Relaxed structures from a DFT study of these cases:
- tetrakis(dimethylamido)molybdenum adsorbed on bare Pt(111)
- the reaction Mo(NMe2)4 → Mo(NMe2)3* + NMe2* (Mo(NMe2)4 = tetrakis(dimethylamido)molybdenum) on bare Pt(111)
- the reaction Mo(NMe2)4 → C8H23MoN4* + H* (by C-H scission; Mo(NMe2)4 = tetrakis(dimethylamido)molybdenum) on bare Pt(111)

They can include metastable forms and reference structures, such as a clean host or a free molecule. Learned potentials proposed many of the starting structures, and made any amorphous part.

A slab (C8H24MoN4Pt64), relaxed in r2SCAN+rVV10 with the first 32 atoms held:
101
Lattice="11.1024 0 0 -5.5512 9.615 0 0 0 27.5" pbc="T T F"
Pt 0 1.602 6
Pt 2.776 1.602 6
Pt 5.551 1.602 6
Pt 8.327 1.602 6
Pt -1.388 4.006 6
Pt 1.388 4.006 6
Pt 4.163 4.006 6
Pt 6.939 4.006 6
Pt -2.776 6.41 6
Pt 0 6.41 6
Pt 2.776 6.41 6
Pt 5.551 6.41 6
Pt -4.163 8.814 6
Pt -1.388 8.814 6
Pt 1.388 8.814 6
Pt 4.163 8.814 6
Pt 1.388 0.801 8.266
Pt 4.163 0.801 8.266
Pt 6.939 0.801 8.266
Pt 9.715 0.801 8.266
Pt 0 3.205 8.266
Pt 2.776 3.205 8.266
Pt 5.551 3.205 8.266
Pt 8.327 3.205 8.266
Pt -1.388 5.609 8.266
Pt 1.388 5.609 8.266
Pt 4.163 5.609 8.266
Pt 6.939 5.609 8.266
Pt -2.776 8.012 8.266
Pt 0 8.012 8.266
Pt 2.776 8.012 8.266
Pt 5.551 8.012 8.266
Pt 1.38 2.401 10.491
Pt 4.161 2.401 10.492
Pt 6.941 2.395 10.495
Pt 9.714 2.402 10.487
Pt -2.783 4.832 10.521
Pt 2.77 4.808 10.498
Pt 5.549 4.806 10.493
Pt 1.354 7.203 10.549
Pt 4.155 7.217 10.491
Pt -0.03 9.6 10.522
Pt 2.777 9.613 10.486
Pt -0.017 4.836 10.555
Pt -4.149 7.219 10.551
Pt -1.385 7.202 10.601
Pt -5.512 9.59 10.562
Pt -2.772 9.587 10.553
Pt -0.022 1.615 12.783
Pt 2.778 1.63 12.76
Pt 5.548 1.616 12.785
Pt 8.32 1.598 12.801
Pt -1.428 3.968 12.777
Pt 1.383 3.998 12.765
Pt 4.151 4.004 12.794
Pt 6.913 3.977 12.78
Pt 2.781 6.406 12.768
Pt 5.512 6.386 12.767
Pt 4.137 8.815 12.791
Pt 1.408 8.852 12.769
Pt -2.866 6.357 12.925
Pt -1.376 8.879 12.933
Pt -0.031 6.425 13.005
Pt -4.181 8.812 12.967
H 6.951 5.323 15.045
Mo -1.861 7.546 15.022
N -3.9 8.712 15.031
N 0.03 6.442 15.103
H 5.68 0.184 15.208
H 2.566 1.003 15.229
H 0.929 4.534 15.223
H 5.88 7.068 15.234
H 1.334 8.111 15.22
H 0.79 1.019 15.264
H -0.842 4.521 15.329
H 2.113 6.543 15.454
C 1.683 0.462 15.579
C 0.055 5.066 15.625
H 5.154 8.644 15.565
C 1.205 7.124 15.662
C 6.066 8.043 15.679
H 7.881 4.179 16.013
C 7.434 5.183 16.011
C 5.219 0.274 16.191
H 4.741 1.263 16.239
N -2.645 6.186 16.244
N -1.316 8.841 16.427
H 1.682 0.417 16.672
H 0.145 5.092 16.716
H 1.075 7.219 16.749
H 6.674 5.213 16.805
H 6.281 7.921 16.75
H 6.005 0.241 16.959
C -2.117 5.974 17.587
H -1.866 4.917 17.732
H -1.228 6.571 17.774
C -1.886 9.026 17.751
H 3.414 0.464 17.921
H -2.782 8.427 17.89
H -2.877 6.226 18.339
H -1.154 8.745 18.521

A slab (C8H24MoN4Pt64), relaxed in r2SCAN+rVV10 with the first 32 atoms held:
101
Lattice="11.1024 0 0 -5.5512 9.615 0 0 0 27.5" pbc="T T F"
Pt 0 1.602 6
Pt 2.776 1.602 6
Pt 5.551 1.602 6
Pt 8.327 1.602 6
Pt -1.388 4.006 6
Pt 1.388 4.006 6
Pt 4.163 4.006 6
Pt 6.939 4.006 6
Pt -2.776 6.41 6
Pt 0 6.41 6
Pt 2.776 6.41 6
Pt 5.551 6.41 6
Pt -4.163 8.814 6
Pt -1.388 8.814 6
Pt 1.388 8.814 6
Pt 4.163 8.814 6
Pt 1.388 0.801 8.266
Pt 4.163 0.801 8.266
Pt 6.939 0.801 8.266
Pt 9.715 0.801 8.266
Pt 0 3.205 8.266
Pt 2.776 3.205 8.266
Pt 5.551 3.205 8.266
Pt 8.327 3.205 8.266
Pt -1.388 5.609 8.266
Pt 1.388 5.609 8.266
Pt 4.163 5.609 8.266
Pt 6.939 5.609 8.266
Pt -2.776 8.012 8.266
Pt 0 8.012 8.266
Pt 2.776 8.012 8.266
Pt 5.551 8.012 8.266
Pt 5.557 0.006 10.496
Pt -1.365 2.379 10.549
Pt 4.164 2.405 10.487
Pt 6.939 2.407 10.486
Pt 0.002 4.803 10.498
Pt 2.781 4.802 10.491
Pt 8.325 4.798 10.492
Pt -1.387 7.21 10.494
Pt 1.39 7.211 10.492
Pt -2.794 9.596 10.52
Pt 2.802 9.597 10.523
Pt 0.006 0.007 10.6
Pt 1.37 2.376 10.555
Pt 5.552 4.855 10.563
Pt 4.185 7.228 10.552
Pt 6.924 7.219 10.551
Pt 2.827 1.588 12.776
Pt 5.556 1.6 12.801
Pt 8.28 1.602 12.769
Pt -1.389 4.014 12.768
Pt 1.395 4.008 12.764
Pt 4.162 3.983 12.783
Pt 6.949 3.985 12.791
Pt -2.737 6.39 12.768
Pt 0.007 6.402 12.794
Pt 2.749 6.4 12.76
Pt -1.351 8.807 12.78
Pt 1.375 8.806 12.785
Pt -4.075 8.764 12.923
Pt 4.097 8.794 12.931
Pt 0 1.569 13.006
Pt 5.557 6.398 12.967
N 5.501 6.696 15.03
H -2.549 8.166 15.048
Mo 5.494 9.045 15.021
N -0.044 1.619 15.103
H 8.103 0.025 15.208
H 8.961 1.915 15.222
H 1.161 3.35 15.221
H -3.517 6.368 15.234
H 3.393 6.538 15.226
H 2.055 1.821 15.329
H 4.265 4.991 15.267
H -1.172 3.373 15.452
C 1.136 2.327 15.624
H 6.579 4.955 15.566
C 4.301 6.044 15.579
C -1.221 2.297 15.662
C 6.647 6.044 15.68
C -2.665 8.655 16.015
H -2.016 9.542 16.014
H 2.088 8.29 16.242
N -4.043 9.043 16.249
C 2.704 9.199 16.193
N 4.104 8.873 16.431
H 9.865 2.14 16.749
H 1.069 2.394 16.715
H 4.34 6.069 16.672
H 6.645 6.292 16.751
H -2.311 7.98 16.808
H 7.889 0.282 16.959
C -4.121 9.612 17.59
H 2.222 0.741 17.731
H 0.469 0.471 17.775
C 4.227 8.288 17.755
H 3.439 7.545 17.926
H 5.193 7.81 17.896
H -3.961 8.829 18.344
H 4.104 9.063 18.525

A slab (C8H24MoN4Pt64), relaxed in r2SCAN+rVV10 with the first 32 atoms held:
101
Lattice="11.1024 0 0 -5.5512 9.615 0 0 0 27.5" pbc="T T F"
Pt 0 1.602 6
Pt 2.776 1.602 6
Pt 5.551 1.602 6
Pt 8.327 1.602 6
Pt -1.388 4.006 6
Pt 1.388 4.006 6
Pt 4.163 4.006 6
Pt 6.939 4.006 6
Pt -2.776 6.41 6
Pt 0 6.41 6
Pt 2.776 6.41 6
Pt 5.551 6.41 6
Pt -4.163 8.814 6
Pt -1.388 8.814 6
Pt 1.388 8.814 6
Pt 4.163 8.814 6
Pt 1.388 0.801 8.266
Pt 4.163 0.801 8.266
Pt 6.939 0.801 8.266
Pt 9.715 0.801 8.266
Pt 0 3.205 8.266
Pt 2.776 3.205 8.266
Pt 5.551 3.205 8.266
Pt 8.327 3.205 8.266
Pt -1.388 5.609 8.266
Pt 1.388 5.609 8.266
Pt 4.163 5.609 8.266
Pt 6.939 5.609 8.266
Pt -2.776 8.012 8.266
Pt 0 8.012 8.266
Pt 2.776 8.012 8.266
Pt 5.551 8.012 8.266
Pt 0.005 0.01 10.491
Pt 1.377 2.447 10.548
Pt 4.159 2.407 10.486
Pt 6.944 2.407 10.481
Pt -1.366 2.451 10.544
Pt -2.724 4.803 10.544
Pt 2.726 4.799 10.548
Pt 5.555 4.826 10.466
Pt -4.153 7.211 10.491
Pt -1.356 7.18 10.548
Pt 1.355 7.172 10.547
Pt 4.157 7.208 10.489
Pt -2.784 9.61 10.476
Pt 0 9.609 10.486
Pt 2.794 9.609 10.466
Pt -0.007 4.803 10.856
Pt 8.315 1.578 12.724
Pt 4.218 4.008 12.726
Pt 6.912 4.01 12.724
Pt 1.416 8.86 12.726
Pt 0.012 1.541 12.779
Pt 2.803 1.573 12.752
Pt 5.556 1.606 12.779
Pt 2.841 6.45 12.774
Pt 5.56 6.421 12.792
Pt -2.824 6.451 12.779
Pt -4.158 8.817 12.798
Pt 4.177 8.817 12.792
Pt -1.401 8.854 12.752
Pt -1.45 3.969 13.117
Pt 1.467 3.972 13.091
Pt 0.005 6.497 13.091
H 3.9 3.914 15.146
H -0.974 1.811 15.224
H 8.378 1.906 15.242
N -1.78 3.774 15.201
N 1.81 3.82 15.176
Mo 0.019 4.819 15.179
H -3.108 5.429 15.218
N 0.034 6.87 15.176
H 1.128 8.652 15.156
H 7.231 3.852 15.262
H 3.126 5.483 15.323
H 2.126 7.214 15.327
H 0.903 1.911 15.359
H -2.075 7.003 15.354
H 2.65 1.922 15.471
H -1.22 8.526 15.465
C 9.292 2.368 15.642
C 3.062 4.44 15.632
C 8.082 4.433 15.646
C 1.183 7.662 15.637
C 1.745 2.471 15.76
C -1.179 7.469 15.757
H 9.29 2.291 16.732
H 3.154 4.339 16.717
H 8.024 4.481 16.737
H 1.138 7.788 16.722
H -1.143 7.372 16.848
H 1.677 2.552 16.851
N 0.007 4.813 17.226
H 1.834 5.882 17.312
H -1.754 3.777 17.788
C 1.088 5.443 17.965
C -0.904 4.284 18.219
H 1.595 4.715 18.618
H 0.703 6.237 18.624
H -0.388 3.571 18.88
H -1.287 5.09 18.865

A slab (C8H24MoN4Pt64), relaxed in r2SCAN+rVV10 with the first 32 atoms held:
101
Lattice="11.1024 0 0 -5.5512 9.615 0 0 0 27.5" pbc="T T F"
Pt 0 1.602 6
Pt 2.776 1.602 6
Pt 5.551 1.602 6
Pt 8.327 1.602 6
Pt -1.388 4.006 6
Pt 1.388 4.006 6
Pt 4.163 4.006 6
Pt 6.939 4.006 6
Pt -2.776 6.41 6
Pt 0 6.41 6
Pt 2.776 6.41 6
Pt 5.551 6.41 6
Pt -4.163 8.814 6
Pt -1.388 8.814 6
Pt 1.388 8.814 6
Pt 4.163 8.814 6
Pt 1.388 0.801 8.266
Pt 4.163 0.801 8.266
Pt 6.939 0.801 8.266
Pt 9.715 0.801 8.266
Pt 0 3.205 8.266
Pt 2.776 3.205 8.266
Pt 5.551 3.205 8.266
Pt 8.327 3.205 8.266
Pt -1.388 5.609 8.266
Pt 1.388 5.609 8.266
Pt 4.163 5.609 8.266
Pt 6.939 5.609 8.266
Pt -2.776 8.012 8.266
Pt 0 8.012 8.266
Pt 2.776 8.012 8.266
Pt 5.551 8.012 8.266
Pt 0 0 10.477
Pt -1.387 2.412 10.49
Pt 4.156 2.412 10.486
Pt 6.938 2.405 10.496
Pt 1.379 2.465 10.535
Pt -2.77 4.808 10.486
Pt 5.54 4.81 10.486
Pt -4.167 7.224 10.467
Pt -1.333 7.181 10.533
Pt 4.106 7.188 10.536
Pt -2.788 9.612 10.467
Pt 0.003 9.61 10.486
Pt 2.769 9.61 10.49
Pt 2.741 4.826 10.644
Pt 0.031 4.829 10.669
Pt 1.386 7.174 10.671
Pt 2.785 1.564 12.726
Pt -2.832 6.422 12.726
Pt 5.591 6.422 12.726
Pt -1.426 8.859 12.727
Pt -0.034 1.565 12.753
Pt 5.546 1.615 12.785
Pt 8.311 1.612 12.793
Pt -1.457 3.977 12.785
Pt 4.2 3.984 12.775
Pt 6.926 4.005 12.785
Pt -4.176 8.822 12.802
Pt 1.38 8.89 12.786
Pt 4.18 8.862 12.753
Pt 1.36 3.906 13.061
Pt -0.109 6.476 13.088
Pt 2.85 6.484 13.063
H 2.495 1.784 15.139
N 1.397 3.564 15.146
Mo 1.387 5.608 15.141
H 5.26 6.516 15.121
N 3.171 6.61 15.148
H -1.738 5 15.203
H -2.496 6.58 15.242
N -0.405 6.652 15.173
H 0.4 8.616 15.197
H 3.49 3.223 15.311
H -0.712 3.434 15.337
H 4.488 4.947 15.306
H -1.348 8.521 15.25
H 2.266 8.521 15.341
H 0.143 1.911 15.45
H 4.012 8.504 15.465
C 2.546 2.775 15.617
C -1.646 5.998 15.626
C 4.423 5.991 15.609
C -0.427 8.055 15.627
C 0.186 2.969 15.736
C 3.103 7.956 15.743
H 2.492 2.653 16.702
H -1.7 5.956 16.717
H 4.514 6.101 16.693
H -0.407 8.12 16.718
H 0.23 3.073 16.827
H 3.027 7.863 16.833
N 1.381 5.615 17.196
H 3.214 4.554 17.282
H -0.389 6.634 17.771
C 2.465 4.989 17.934
C 0.468 6.131 18.194
H 2.085 4.192 18.593
H 2.967 5.718 18.589
H 0.094 5.32 18.838
H 0.979 6.846 18.858

A slab (C8H24MoN4Pt64), relaxed in r2SCAN+rVV10 with the first 32 atoms held:
101
Lattice="11.1024 0 0 -5.5512 9.615 0 0 0 27.5" pbc="T T F"
Pt 0 1.602 6
Pt 2.776 1.602 6
Pt 5.551 1.602 6
Pt 8.327 1.602 6
Pt -1.388 4.006 6
Pt 1.388 4.006 6
Pt 4.163 4.006 6
Pt 6.939 4.006 6
Pt -2.776 6.41 6
Pt 0 6.41 6
Pt 2.776 6.41 6
Pt 5.551 6.41 6
Pt -4.163 8.814 6
Pt -1.388 8.814 6
Pt 1.388 8.814 6
Pt 4.163 8.814 6
Pt 1.388 0.801 8.266
Pt 4.163 0.801 8.266
Pt 6.939 0.801 8.266
Pt 9.715 0.801 8.266
Pt 0 3.205 8.266
Pt 2.776 3.205 8.266
Pt 5.551 3.205 8.266
Pt 8.327 3.205 8.266
Pt -1.388 5.609 8.266
Pt 1.388 5.609 8.266
Pt 4.163 5.609 8.266
Pt 6.939 5.609 8.266
Pt -2.776 8.012 8.266
Pt 0 8.012 8.266
Pt 2.776 8.012 8.266
Pt 5.551 8.012 8.266
Pt 0.019 0.006 10.488
Pt -1.386 2.398 10.499
Pt 4.152 2.399 10.509
Pt 6.937 2.396 10.497
Pt 0 4.815 10.542
Pt 5.542 4.807 10.5
Pt 8.319 4.803 10.493
Pt -1.381 7.213 10.538
Pt 1.377 7.208 10.519
Pt 4.159 7.209 10.497
Pt 6.937 7.212 10.505
Pt -0.02 9.604 10.547
Pt 2.777 9.613 10.494
Pt 1.388 2.437 10.573
Pt 2.752 4.795 10.553
Pt -2.746 9.598 10.579
Pt -0.015 1.573 12.783
Pt 2.771 1.597 12.826
Pt 5.551 1.616 12.776
Pt 8.318 1.596 12.799
Pt -1.432 3.968 12.775
Pt 4.175 4.001 12.786
Pt 6.922 3.995 12.787
Pt -2.809 6.387 12.774
Pt -0.011 6.389 12.823
Pt 2.802 6.429 12.785
Pt 5.545 6.403 12.799
Pt -4.19 8.808 12.795
Pt 1.427 8.834 12.778
Pt 4.17 8.815 12.785
Pt 1.373 4.013 12.99
Pt -1.384 8.791 12.989
H -2.964 5.601 15.033
H 2.974 7.242 15.048
N 1.129 4.376 15.071
N -1.12 8.437 15.07
Mo 0.008 6.412 15.195
H -0.633 3.209 15.28
H 3.105 5.121 15.271
H -3.097 7.701 15.291
H 0.646 9.601 15.256
H 4.687 0.905 15.368
H 0.88 2.293 15.37
C 0.393 3.236 15.649
H 2.929 3.397 15.609
H -2.911 9.426 15.614
C -0.375 9.576 15.639
C 2.452 4.378 15.722
C -2.437 8.445 15.732
H 8.333 4.135 15.994
C -2.677 5.228 16.021
C 2.686 7.598 16.042
H 2.777 8.692 16.034
N -1.317 5.615 16.358
N 1.326 7.204 16.37
H 0.401 3.31 16.742
H -0.367 9.501 16.732
H 2.33 4.593 16.794
H 7.726 5.621 16.771
H 3.384 7.193 16.786
H -2.309 8.238 16.805
C -1.009 5.184 17.715
C 1.013 7.619 17.731
H -1.336 4.149 17.865
H 0.057 5.241 17.925
H -0.054 7.557 17.936
H 1.336 8.653 17.895
H -1.548 5.809 18.439
H 1.55 6.987 18.45

A slab (C8H24MoN4Pt64, net moment 0.7 μB), relaxed in r2SCAN+rVV10 with the first 32 atoms held:
101
Lattice="11.1024 0 0 -5.5512 9.615 0 0 0 27.5" pbc="T T F"
Pt 0 1.602 6
Pt 2.776 1.602 6
Pt 5.551 1.602 6
Pt 8.327 1.602 6
Pt -1.388 4.006 6
Pt 1.388 4.006 6
Pt 4.163 4.006 6
Pt 6.939 4.006 6
Pt -2.776 6.41 6
Pt 0 6.41 6
Pt 2.776 6.41 6
Pt 5.551 6.41 6
Pt -4.163 8.814 6
Pt -1.388 8.814 6
Pt 1.388 8.814 6
Pt 4.163 8.814 6
Pt 1.388 0.801 8.266
Pt 4.163 0.801 8.266
Pt 6.939 0.801 8.266
Pt 9.715 0.801 8.266
Pt 0 3.205 8.266
Pt 2.776 3.205 8.266
Pt 5.551 3.205 8.266
Pt 8.327 3.205 8.266
Pt -1.388 5.609 8.266
Pt 1.388 5.609 8.266
Pt 4.163 5.609 8.266
Pt 6.939 5.609 8.266
Pt -2.776 8.012 8.266
Pt 0 8.012 8.266
Pt 2.776 8.012 8.266
Pt 5.551 8.012 8.266
Pt 8.329 0.001 10.487
Pt -1.387 2.406 10.487
Pt 1.381 2.406 10.493
Pt 4.162 2.405 10.494
Pt 6.941 2.402 10.498
Pt -2.783 4.834 10.514
Pt 2.772 4.812 10.501
Pt 5.55 4.811 10.494
Pt 4.157 7.218 10.494
Pt -0.024 9.61 10.516
Pt -0.013 4.839 10.552
Pt -4.146 7.223 10.555
Pt -1.383 7.211 10.587
Pt 1.355 7.207 10.554
Pt -5.513 9.593 10.562
Pt -2.777 9.596 10.553
Pt -0.019 1.624 12.782
Pt 2.785 1.637 12.765
Pt 5.551 1.623 12.785
Pt 8.321 1.609 12.799
Pt -1.424 3.981 12.771
Pt 1.39 4.005 12.768
Pt 4.16 4.012 12.795
Pt 6.925 4.001 12.784
Pt 2.783 6.416 12.775
Pt 5.526 6.393 12.767
Pt 4.138 8.823 12.788
Pt 1.4 8.861 12.771
Pt -2.82 6.38 12.913
Pt -1.383 8.873 12.917
Pt -0.014 6.43 12.993
Pt -4.178 8.82 12.975
H 6.944 5.37 15.146
N -0.062 6.44 15.088
Mo -1.98 7.561 15.095
N -3.966 8.726 15.053
H 5.645 0.195 15.166
H 0.819 4.521 15.226
H 5.802 7.087 15.226
H 1.255 8.095 15.236
H 0.725 1.034 15.27
H 2.501 1.015 15.261
H -0.954 4.525 15.293
H 2.018 6.52 15.471
H 5.073 8.667 15.525
C 1.613 0.477 15.601
C -0.058 5.063 15.607
C 1.112 7.107 15.669
C 5.978 8.065 15.671
C 7.385 5.245 16.134
C 5.205 0.305 16.157
H 4.741 1.3 16.2
H 7.823 4.237 16.172
N -2.691 6.242 16.391
N -1.34 8.891 16.42
H 1.596 0.431 16.694
H 0.007 5.088 16.7
H 6.163 7.949 16.749
H 0.969 7.197 16.755
H 6.003 0.271 16.912
H 6.594 5.298 16.895
C -2.142 6.013 17.718
C -1.893 9.103 17.748
H 3.398 0.542 17.896
H -1.89 4.955 17.851
H -1.25 6.61 17.893
H -2.781 8.497 17.915
H -2.889 6.262 18.485
H -1.144 8.849 18.511

A slab (C8H24MoN4Pt64, net moment 1.3 μB), relaxed in r2SCAN+rVV10 with the first 32 atoms held:
101
Lattice="11.1024 0 0 -5.5512 9.615 0 0 0 27.5" pbc="T T F"
Pt 0 1.602 6
Pt 2.776 1.602 6
Pt 5.551 1.602 6
Pt 8.327 1.602 6
Pt -1.388 4.006 6
Pt 1.388 4.006 6
Pt 4.163 4.006 6
Pt 6.939 4.006 6
Pt -2.776 6.41 6
Pt 0 6.41 6
Pt 2.776 6.41 6
Pt 5.551 6.41 6
Pt -4.163 8.814 6
Pt -1.388 8.814 6
Pt 1.388 8.814 6
Pt 4.163 8.814 6
Pt 1.388 0.801 8.266
Pt 4.163 0.801 8.266
Pt 6.939 0.801 8.266
Pt 9.715 0.801 8.266
Pt 0 3.205 8.266
Pt 2.776 3.205 8.266
Pt 5.551 3.205 8.266
Pt 8.327 3.205 8.266
Pt -1.388 5.609 8.266
Pt 1.388 5.609 8.266
Pt 4.163 5.609 8.266
Pt 6.939 5.609 8.266
Pt -2.776 8.012 8.266
Pt 0 8.012 8.266
Pt 2.776 8.012 8.266
Pt 5.551 8.012 8.266
Pt 1.376 2.39 10.509
Pt 4.142 2.394 10.516
Pt 6.924 2.405 10.493
Pt 9.687 2.414 10.488
Pt -2.758 4.831 10.504
Pt 2.758 4.808 10.505
Pt 5.569 4.822 10.467
Pt -4.137 7.232 10.51
Pt 1.351 7.198 10.532
Pt 4.156 7.213 10.494
Pt 2.751 9.609 10.497
Pt 5.544 9.598 10.485
Pt 0.035 4.784 10.594
Pt -1.391 7.236 10.574
Pt -0.034 9.6 10.554
Pt 2.793 0.042 10.695
Pt -0.129 1.549 12.72
Pt 4.225 4.058 12.679
Pt 5.537 1.622 12.773
Pt 8.266 1.592 12.802
Pt -1.447 3.982 12.812
Pt 6.932 3.998 12.787
Pt -2.834 6.386 12.839
Pt 2.775 6.422 12.784
Pt 5.527 6.42 12.782
Pt -4.281 8.776 12.834
Pt 1.375 8.809 12.791
Pt 4.102 8.798 12.806
Pt 1.351 3.984 12.9
Pt 0.025 6.364 12.897
Pt 2.644 1.601 12.951
Pt -1.473 8.86 13.059
N 2.063 2.891 14.553
H 4.044 3.654 14.777
H 0.137 2.073 14.94
Mo -1.249 6.826 14.979
H 1.814 6.475 15.245
N -1.385 8.846 15.205
H 0.709 9.157 15.294
C 3.138 3.462 15.373
H 6.51 5.389 15.354
H -3.485 8.989 15.385
H 5.279 0.99 15.517
C 0.979 2.528 15.476
H 8.269 3.743 15.561
H 6.85 7.096 15.632
H 2.811 4.402 15.818
C -0.206 9.537 15.752
H 2.975 0.808 15.859
N -2.609 5.805 15.927
C -2.582 9.334 15.891
H 0.63 3.439 15.975
C 7.074 6.092 15.988
H 1.335 1.828 16.24
H 3.406 2.763 16.176
H -1.288 4.209 16.295
C -2.356 4.419 16.288
C 1.508 6.624 16.284
N 0.065 6.545 16.422
H 1.881 7.605 16.611
H -0.174 9.395 16.839
H 1.986 5.871 16.923
H -2.573 9.004 16.939
H 6.727 5.988 17.026
H 8.332 4.212 17.284
C -0.297 6.526 17.831
H -1.378 6.487 17.954
H 0.153 5.655 18.327
H 0.086 7.418 18.345

A slab (C8H24MoN4Pt64, net moment 0.9 μB), relaxed in r2SCAN+rVV10 with the first 32 atoms held:
101
Lattice="11.1024 0 0 -5.5512 9.615 0 0 0 27.5" pbc="T T F"
Pt 0 1.602 6
Pt 2.776 1.602 6
Pt 5.551 1.602 6
Pt 8.327 1.602 6
Pt -1.388 4.006 6
Pt 1.388 4.006 6
Pt 4.163 4.006 6
Pt 6.939 4.006 6
Pt -2.776 6.41 6
Pt 0 6.41 6
Pt 2.776 6.41 6
Pt 5.551 6.41 6
Pt -4.163 8.814 6
Pt -1.388 8.814 6
Pt 1.388 8.814 6
Pt 4.163 8.814 6
Pt 1.388 0.801 8.266
Pt 4.163 0.801 8.266
Pt 6.939 0.801 8.266
Pt 9.715 0.801 8.266
Pt 0 3.205 8.266
Pt 2.776 3.205 8.266
Pt 5.551 3.205 8.266
Pt 8.327 3.205 8.266
Pt -1.388 5.609 8.266
Pt 1.388 5.609 8.266
Pt 4.163 5.609 8.266
Pt 6.939 5.609 8.266
Pt -2.776 8.012 8.266
Pt 0 8.012 8.266
Pt 2.776 8.012 8.266
Pt 5.551 8.012 8.266
Pt 5.559 0.006 10.512
Pt -1.352 2.391 10.539
Pt 4.172 2.402 10.492
Pt 6.938 2.403 10.484
Pt -2.757 4.805 10.492
Pt 0.015 4.811 10.5
Pt 2.791 4.803 10.489
Pt 5.575 4.849 10.549
Pt -1.376 7.223 10.501
Pt 1.407 7.207 10.493
Pt -2.778 9.595 10.523
Pt 2.806 9.596 10.501
Pt 0.014 0.013 10.571
Pt 1.376 2.373 10.586
Pt 4.208 7.213 10.565
Pt 6.931 7.213 10.579
Pt 8.334 1.6 12.736
Pt 2.851 1.607 12.797
Pt 5.634 1.626 12.843
Pt -1.35 4.03 12.786
Pt 4.2 4.009 12.752
Pt 7.007 3.984 12.773
Pt 1.443 4.064 12.778
Pt -2.702 6.402 12.78
Pt 0.04 6.417 12.8
Pt 2.789 6.415 12.783
Pt -1.34 8.765 12.826
Pt 1.43 8.805 12.771
Pt -4.121 8.804 12.898
Pt 4.156 8.829 12.869
Pt 0.088 1.648 13.035
Pt 5.603 6.389 13.047
H 4.241 0.806 13.703
H 1.688 1.41 15.136
C 0.705 1.866 15.062
Mo 5.398 8.36 15.084
N -0.377 1.052 15.165
H 8.632 1.306 15.234
H 4.532 4.406 15.234
N 5.598 6.23 15.152
H -2.635 7.957 15.239
H 2.362 8.899 15.165
H 3.517 5.858 15.337
H -3.392 6.094 15.281
H 0.617 2.897 15.402
H 6.853 4.564 15.48
H -1.541 2.775 15.573
C 4.469 5.424 15.644
C 9.531 1.691 15.718
C 6.821 5.636 15.71
H -2.261 9.445 16.1
H 1.956 7.567 16.249
C -2.822 8.501 16.164
C 2.529 8.502 16.169
N 3.938 8.25 16.412
N -4.237 8.76 16.36
H 4.525 5.359 16.736
H 9.482 1.458 16.788
H 6.817 5.776 16.799
H 2.124 9.208 16.908
H -2.416 7.928 17.01
H 1.704 0.944 17.402
C 1.14 0.007 17.515
H 0.093 0.253 17.677
C 4.118 7.739 17.761
H 3.447 6.893 17.95
H 5.146 7.42 17.929
H -4.025 9.123 18.415
H 3.865 8.516 18.497
